Relaxed structures: Aea2 Si2CN4(100) on P63mc CdSe(11-20)

3 cells of Si2CN4(100) on 2 of CdSe(11-20), with [01-3] along [1-101]; the film is strained by +3.4% and +1.1% in the plane and −1.4% along its normal. The learned potential PET-MAD placed the film on the substrate, for up to three pairs of terminations. DFT then relaxed up to 6 Å on each side of the interface, with the rest of the substrate held and the rest of the film rigid, and the same atoms of each slab alone.

The strained slab of Aea2 Si2CN4(100) alone (21 C, 84 N and 42 Si atoms), relaxed in r2SCAN+rVV10:
147
Lattice="7.0487 7.4971 0 -7.0487 7.4971 0 0 0 30.72" pbc="T T F"
N 0.762 1.675 6.665
N 0.762 6.674 6.665
N 0.762 11.672 6.666
N -1.194 3.768 7.099
N 5.855 6.267 7.099
N -1.193 8.767 7.097
Si 0.346 3.152 7.162
C -2.403 3.595 7.189
C 4.646 6.094 7.189
Si 0.346 8.15 7.162
C -2.403 8.593 7.188
Si 0.346 13.148 7.163
N 3.46 5.989 7.275
N -3.588 8.488 7.275
N 3.46 10.987 7.275
Si 1.789 5.891 7.715
Si -5.26 8.39 7.715
Si 1.789 10.889 7.715
N 1.465 4.175 7.97
N -5.583 6.674 7.97
N 1.465 9.173 7.97
N 1.65 6.669 9.303
N -5.398 9.168 9.303
N 1.65 11.667 9.303
Si 2.041 3.37 9.435
Si -5.008 5.869 9.435
Si 2.041 8.368 9.435
N -3.334 6.095 9.666
N 3.715 8.595 9.666
N -3.334 11.093 9.666
C -2.151 6.045 9.926
C 4.897 8.544 9.925
C -2.151 11.043 9.926
N -0.968 1.04 10.176
N -0.968 6.038 10.176
N -0.968 11.036 10.176
Si 0.707 0.87 10.513
Si 0.707 5.868 10.513
Si 0.707 10.866 10.513
N 1.108 4.173 10.673
N -5.941 6.672 10.673
N 1.107 9.171 10.673
N 1.112 1.67 11.996
N 1.112 6.668 11.996
N 1.112 11.666 11.996
Si 0.736 3.365 12.163
Si 0.736 8.363 12.163
Si 0.736 13.361 12.163
N -0.935 3.425 12.52
N -0.935 8.424 12.52
N -0.935 13.422 12.52
C -2.116 3.583 12.691
C 4.932 6.082 12.691
C -2.116 8.581 12.691
N -3.303 3.768 12.852
N 3.745 6.267 12.852
N -3.303 8.766 12.852
Si 2.106 5.895 13.191
Si -4.943 8.394 13.191
Si 2.106 10.893 13.191
N 1.709 4.195 13.351
N -5.339 6.694 13.351
N 1.709 9.193 13.351
N 1.711 6.692 14.692
N -5.338 9.191 14.692
N 1.711 11.69 14.692
Si 2.104 3.395 14.851
Si -4.944 5.894 14.851
Si 2.104 8.393 14.851
N -3.304 6.271 15.186
N 3.745 8.77 15.186
N -3.304 11.269 15.186
C -2.119 6.08 15.353
C 4.93 8.579 15.353
C -2.119 11.078 15.353
N -0.937 5.929 15.531
N 6.112 8.428 15.531
N -0.937 10.927 15.531
Si 0.736 0.866 15.878
Si 0.736 5.864 15.878
Si 0.736 10.862 15.878
N 1.109 4.168 16.044
N -5.939 6.668 16.044
N 1.109 9.167 16.044
N 1.112 1.67 17.367
N 1.112 6.668 17.367
N 1.112 11.666 17.367
Si 0.736 3.365 17.534
Si 0.736 8.363 17.534
Si 0.736 13.361 17.534
N -0.935 3.425 17.891
N -0.935 8.424 17.891
N -0.935 13.422 17.891
C -2.116 3.583 18.062
C 4.932 6.082 18.062
C -2.116 8.581 18.062
N -3.303 3.768 18.223
N 3.745 6.267 18.223
N -3.303 8.766 18.223
Si 2.106 5.895 18.562
Si -4.943 8.394 18.562
Si 2.106 10.893 18.562
N 1.709 4.195 18.722
N -5.339 6.694 18.722
N 1.709 9.193 18.722
N 1.693 6.696 20.055
N -5.356 9.195 20.055
N 1.693 11.694 20.055
Si 2.095 3.393 20.217
Si -4.953 5.892 20.217
Si 2.095 8.391 20.217
N -3.29 6.117 20.577
N 3.759 8.616 20.577
N -3.29 11.115 20.577
C -2.104 6.078 20.804
C 4.944 8.577 20.804
C -2.104 11.076 20.804
N -0.922 1.103 21.049
N -0.922 6.101 21.049
N -0.922 11.099 21.049
Si 0.751 0.896 21.283
Si 0.751 5.894 21.283
Si 0.751 10.892 21.283
N 1.127 4.192 21.413
N -5.921 6.691 21.413
N 1.127 9.19 21.413
N 1.306 1.701 22.758
N 1.306 6.699 22.758
N 1.306 11.697 22.758
Si 0.996 3.416 23.007
Si 0.996 8.414 23.007
Si 0.996 13.412 23.007
N -0.68 3.511 23.443
N -0.68 8.509 23.443
N -0.68 13.507 23.443
C -1.863 3.615 23.514
Si 2.439 5.675 23.541
C 5.185 6.114 23.514
Si -4.61 8.174 23.541
C -1.863 8.613 23.514
Si 2.439 10.673 23.541
N -3.073 3.816 23.577
N 3.976 6.315 23.577
N -3.072 8.814 23.577
N 2.05 4.191 24.04
N -4.999 6.691 24.04
N 2.05 9.19 24.04
